Relaxed structures: P2/c MgWO4(010) on R-3m BaTiF6(01-12)

3 cells of MgWO4(010) on 2 of BaTiF6(01-12), with [100] along [01-1-1]; the film is strained by +4.6% and −0.2% in the plane and −1.7% along its normal. The learned potential PET-MAD placed the film on the substrate, for up to three pairs of terminations. DFT then relaxed up to 6 Å on each side of the interface, with the rest of the substrate held and the rest of the film rigid, and the same atoms of each slab alone.

The interface (12 Ba, 72 F, 24 Mg, 96 O, 12 Ti and 24 W atoms), relaxed in r2SCAN+rVV10:
240
Lattice="4.8692 0 0 0 14.6916 0 0 0 56" pbc="T T F"
F 3.099 0.005 7.431
F 3.099 7.351 7.431
F 0.161 1.454 8.527
F 0.159 5.893 8.526
F 0.161 8.8 8.527
F 0.159 13.238 8.526
Ti 3.955 0 8.991
Ti 3.955 7.346 8.991
Ba 1.547 3.671 9.341
Ba 1.547 11.016 9.341
F 2.718 1.282 9.738
F 2.719 6.064 9.739
F 2.718 8.627 9.738
F 2.719 13.41 9.739
F 3.916 3.671 10.546
F 3.916 11.017 10.546
F 4.707 0.004 10.765
F 4.707 7.35 10.765
F 0.954 2.392 11.692
F 0.951 4.954 11.691
F 0.954 9.738 11.692
F 0.951 12.3 11.691
Ba 2.198 0 12.173
Ba 2.198 7.346 12.173
Ti 4.612 3.672 12.32
Ti 4.612 11.018 12.32
F 3.407 2.387 12.89
F 3.404 4.955 12.889
F 3.407 9.733 12.89
F 3.404 12.301 12.889
F 4.543 0 13.701
F 4.543 7.346 13.701
F 0.493 3.673 14.014
F 0.493 11.019 14.014
F 1.625 1.294 14.802
F 1.625 6.052 14.802
F 1.625 8.639 14.802
F 1.625 13.398 14.802
Ti 0.419 0 15.42
Ba 2.854 3.673 15.42
Ti 0.419 7.346 15.42
Ba 2.854 11.019 15.42
F 4.082 1.294 16.038
F 4.082 6.052 16.038
F 4.082 8.639 16.038
F 4.082 13.398 16.038
F 0.346 3.673 16.826
F 0.346 11.019 16.826
F 1.165 0 17.139
F 1.165 7.346 17.139
F 2.297 2.379 17.927
F 2.297 4.967 17.927
F 2.297 9.725 17.927
F 2.297 12.312 17.927
Ba 3.526 0 18.545
Ti 1.091 3.673 18.545
Ba 3.526 7.346 18.545
Ti 1.091 11.019 18.545
F 4.754 2.379 19.163
F 4.754 4.967 19.163
F 4.754 9.725 19.163
F 4.754 12.312 19.163
F 1.017 0 19.952
F 1.017 7.346 19.952
F 1.837 3.673 20.264
F 1.837 11.019 20.264
F 2.943 1.292 21.117
F 2.931 6.038 21.09
F 2.989 8.589 21.071
F 2.918 13.406 21.093
Ba 4.215 11.027 21.636
Ti 1.729 0.009 21.688
Ba 4.197 3.685 21.724
Ti 1.736 7.343 21.676
F 0.493 6.075 22.241
F 0.586 8.689 22.224
F 0.543 1.298 22.334
F 0.471 13.475 22.318
F 1.744 11.275 22.93
F 1.691 3.575 23.183
F 2.337 7.301 23.47
F 2.466 14.662 23.463
F 3.46 9.636 23.772
F 3.586 4.978 23.982
F 3.785 12.14 24.301
F 3.793 2.513 24.41
Ti 2.373 10.913 24.642
Ba 4.643 7.37 24.763
Ba 0.004 14.643 24.832
Ti 2.433 3.75 24.887
F 0.999 9.719 24.875
F 1.235 5.152 25.235
F 1.466 12.308 25.414
F 1.529 2.241 25.481
F 3.117 10.142 26.212
F 3.306 4.46 26.413
O 3.694 7.081 27.48
O 1.13 8.679 27.542
O 3.697 2.004 27.618
O 3.696 12.234 27.579
O 1.101 13.919 27.559
O 1.058 3.82 27.666
Mg 2.421 5.367 27.984
Mg 2.452 10.347 28.021
Mg 2.408 0.608 28.363
W 4.837 7.883 28.612
W 0.051 12.904 28.631
W 4.758 2.992 28.673
O 1.075 11.359 29.016
O 1.013 6.357 29.069
O 3.838 9.448 29.091
O 1 1.557 29.249
O 3.728 4.495 29.185
O 3.831 14.346 29.254
O 3.824 7.014 30.279
O 1.05 8.851 30.265
O 3.886 11.909 30.286
O 1.083 13.794 30.331
O 3.773 2.077 30.375
O 0.967 3.947 30.358
W 0.012 10.37 30.732
W 4.865 0.59 30.845
W 4.851 5.477 30.778
Mg 2.432 7.937 31.511
Mg 2.463 12.827 31.526
Mg 2.406 3.054 31.551
O 1.22 6.233 31.831
O 3.66 9.655 31.827
O 1.265 11.104 31.794
O 1.235 1.328 31.913
O 3.607 4.784 31.873
O 3.637 14.532 31.918
O 3.617 2.332 33.188
O 1.249 3.753 33.192
O 3.617 7.229 33.188
O 1.249 8.65 33.192
O 3.617 12.126 33.188
O 1.249 13.548 33.192
Mg 2.433 0.594 33.506
Mg 2.433 5.491 33.506
Mg 2.433 10.389 33.506
W 4.866 3.042 34.267
W 4.866 7.939 34.267
W 4.866 12.836 34.267
O 1.03 1.51 34.714
O 3.836 4.575 34.716
O 1.03 6.407 34.714
O 3.836 9.473 34.716
O 1.03 11.304 34.714
O 3.836 14.37 34.716
O 3.835 2.126 35.9
O 1.029 3.958 35.904
O 3.835 7.023 35.9
O 1.029 8.855 35.904
O 3.835 11.921 35.9
O 1.029 13.753 35.904
W 4.867 0.594 36.35
W 4.867 5.491 36.35
W 4.867 10.388 36.35
Mg 2.432 3.042 37.112
Mg 2.432 7.939 37.112
Mg 2.432 12.836 37.112
O 1.249 1.306 37.426
O 3.615 4.782 37.427
O 1.249 6.203 37.426
O 3.615 9.679 37.427
O 1.249 11.1 37.426
O 3.615 14.576 37.427
O 3.617 2.332 38.745
O 1.249 3.753 38.749
O 3.617 7.229 38.745
O 1.249 8.65 38.749
O 3.617 12.126 38.745
O 1.249 13.548 38.749
Mg 2.433 0.594 39.063
Mg 2.433 5.491 39.063
Mg 2.433 10.389 39.063
W 4.866 3.042 39.824
W 4.866 7.939 39.824
W 4.866 12.836 39.824
O 1.03 1.51 40.271
O 3.836 4.575 40.273
O 1.03 6.407 40.271
O 3.836 9.473 40.273
O 1.03 11.304 40.271
O 3.836 14.37 40.273
O 3.835 2.126 41.457
O 1.029 3.958 41.461
O 3.835 7.023 41.457
O 1.029 8.855 41.461
O 3.835 11.921 41.457
O 1.029 13.753 41.461
W 4.867 0.594 41.907
W 4.867 5.491 41.907
W 4.867 10.388 41.907
Mg 2.432 3.042 42.669
Mg 2.432 7.939 42.669
Mg 2.432 12.836 42.669
O 1.249 1.306 42.983
O 3.615 4.782 42.983
O 1.249 6.203 42.983
O 3.615 9.679 42.983
O 1.249 11.1 42.983
O 3.615 14.576 42.983
O 3.627 2.309 44.297
O 1.238 3.777 44.298
O 3.627 7.207 44.297
O 1.238 8.674 44.298
O 3.627 12.104 44.297
O 1.238 13.571 44.298
Mg 2.432 0.595 44.637
Mg 2.432 5.492 44.637
Mg 2.432 10.389 44.637
W 4.867 3.041 45.364
W 4.867 7.939 45.364
W 4.867 12.836 45.364
O 1.034 1.534 45.838
O 3.83 4.554 45.841
O 1.034 6.431 45.838
O 3.83 9.451 45.841
O 1.034 11.328 45.838
O 3.83 14.348 45.841
O 3.817 2.091 47.013
O 1.036 3.99 47.018
O 3.817 6.988 47.013
O 1.036 8.887 47.018
O 3.817 11.885 47.013
O 1.036 13.784 47.018
W 4.855 0.588 47.536
W 4.855 5.486 47.536
W 4.855 10.383 47.536
Mg 2.424 3.035 47.971
Mg 2.424 7.932 47.971
Mg 2.424 12.829 47.971
O 1.145 1.472 48.558
O 3.697 4.605 48.561
O 1.145 6.37 48.558
O 3.697 9.503 48.561
O 1.145 11.267 48.558
O 3.697 14.4 48.561

The strained slab of P2/c MgWO4(010) alone (24 Mg, 96 O and 24 W atoms), relaxed in r2SCAN+rVV10:
144
Lattice="4.8692 0 0 0 14.6916 0 0 0 34.56" pbc="T T F"
O 3.705 2.172 6.799
O 1.151 3.912 6.798
O 3.705 7.069 6.799
O 1.15 8.809 6.799
O 3.705 11.966 6.799
O 1.151 13.706 6.798
Mg 2.428 0.593 7.368
Mg 2.428 5.49 7.368
Mg 2.428 10.387 7.368
W 4.863 3.042 7.831
W 4.863 7.939 7.831
W 4.863 12.836 7.831
O 1.041 1.537 8.341
O 3.816 4.546 8.342
O 1.041 6.434 8.342
O 3.816 9.444 8.342
O 1.041 11.332 8.342
O 3.816 14.341 8.342
O 3.83 2.113 9.52
O 1.027 3.972 9.52
O 3.83 7.01 9.52
O 1.028 8.869 9.519
O 3.83 11.907 9.52
O 1.028 13.766 9.519
W 4.864 0.594 9.986
W 4.864 5.491 9.986
W 4.864 10.388 9.986
Mg 2.429 3.043 10.727
Mg 2.429 7.94 10.727
Mg 2.429 12.838 10.727
O 1.234 1.324 11.056
O 3.625 4.761 11.057
O 1.234 6.222 11.056
O 3.624 9.658 11.056
O 1.234 11.119 11.056
O 3.624 14.555 11.056
O 3.614 2.332 12.381
O 1.246 3.754 12.385
O 3.614 7.229 12.381
O 1.246 8.651 12.385
O 3.614 12.127 12.381
O 1.246 13.548 12.385
Mg 2.43 0.595 12.699
Mg 2.43 5.492 12.699
Mg 2.43 10.389 12.699
W 4.863 3.042 13.46
W 4.863 7.94 13.46
W 4.863 12.837 13.46
O 1.027 1.51 13.907
O 3.833 4.576 13.909
O 1.027 6.407 13.907
O 3.833 9.473 13.909
O 1.027 11.305 13.907
O 3.833 14.37 13.909
O 3.832 2.127 15.093
O 1.026 3.959 15.097
O 3.832 7.024 15.093
O 1.026 8.856 15.097
O 3.832 11.921 15.093
O 1.026 13.753 15.097
W 4.864 0.594 15.543
W 4.864 5.491 15.543
W 4.864 10.389 15.543
Mg 2.429 3.043 16.305
Mg 2.429 7.94 16.305
Mg 2.429 12.837 16.305
O 1.246 1.306 16.619
O 3.612 4.782 16.62
O 1.246 6.203 16.619
O 3.612 9.679 16.62
O 1.246 11.1 16.619
O 3.612 14.576 16.62
O 3.614 2.332 17.938
O 1.246 3.754 17.942
O 3.614 7.229 17.938
O 1.246 8.651 17.942
O 3.614 12.127 17.938
O 1.246 13.548 17.942
Mg 2.43 0.595 18.256
Mg 2.43 5.492 18.256
Mg 2.43 10.389 18.256
W 4.863 3.042 19.017
W 4.863 7.94 19.017
W 4.863 12.837 19.017
O 1.027 1.51 19.464
O 3.833 4.576 19.466
O 1.027 6.407 19.464
O 3.833 9.473 19.466
O 1.027 11.305 19.464
O 3.833 14.37 19.466
O 3.832 2.127 20.65
O 3.832 7.024 20.65
O 3.832 11.921 20.65
O 1.026 3.959 20.654
O 1.026 8.856 20.654
O 1.026 13.753 20.654
W 4.864 0.594 21.1
W 4.864 5.491 21.1
W 4.864 10.389 21.1
Mg 2.429 3.043 21.862
Mg 2.429 7.94 21.862
Mg 2.429 12.837 21.862
O 1.246 1.306 22.176
O 3.612 4.782 22.177
O 1.246 6.203 22.176
O 3.612 9.679 22.177
O 1.246 11.1 22.176
O 3.612 14.576 22.177
O 3.624 2.31 23.49
O 1.235 3.777 23.492
O 3.624 7.207 23.49
O 1.235 8.674 23.492
O 3.624 12.104 23.49
O 1.235 13.572 23.492
Mg 2.429 0.595 23.83
Mg 2.429 5.493 23.83
Mg 2.429 10.39 23.83
W 4.864 3.042 24.557
W 4.864 7.939 24.557
W 4.864 12.836 24.557
O 1.031 1.534 25.031
O 3.827 4.554 25.034
O 1.031 6.431 25.031
O 3.827 9.451 25.034
O 1.031 11.329 25.031
O 3.827 14.348 25.034
O 3.814 2.091 26.206
O 1.034 3.99 26.211
O 3.814 6.988 26.206
O 1.034 8.887 26.211
O 3.814 11.886 26.206
O 1.034 13.785 26.211
W 4.852 0.589 26.729
W 4.852 5.486 26.729
W 4.852 10.383 26.729
Mg 2.421 3.035 27.163
Mg 2.421 7.933 27.163
Mg 2.421 12.83 27.163
O 1.142 1.473 27.751
O 3.694 4.606 27.754
O 1.142 6.37 27.751
O 3.694 9.503 27.754
O 1.142 11.267 27.751
O 3.694 14.4 27.754
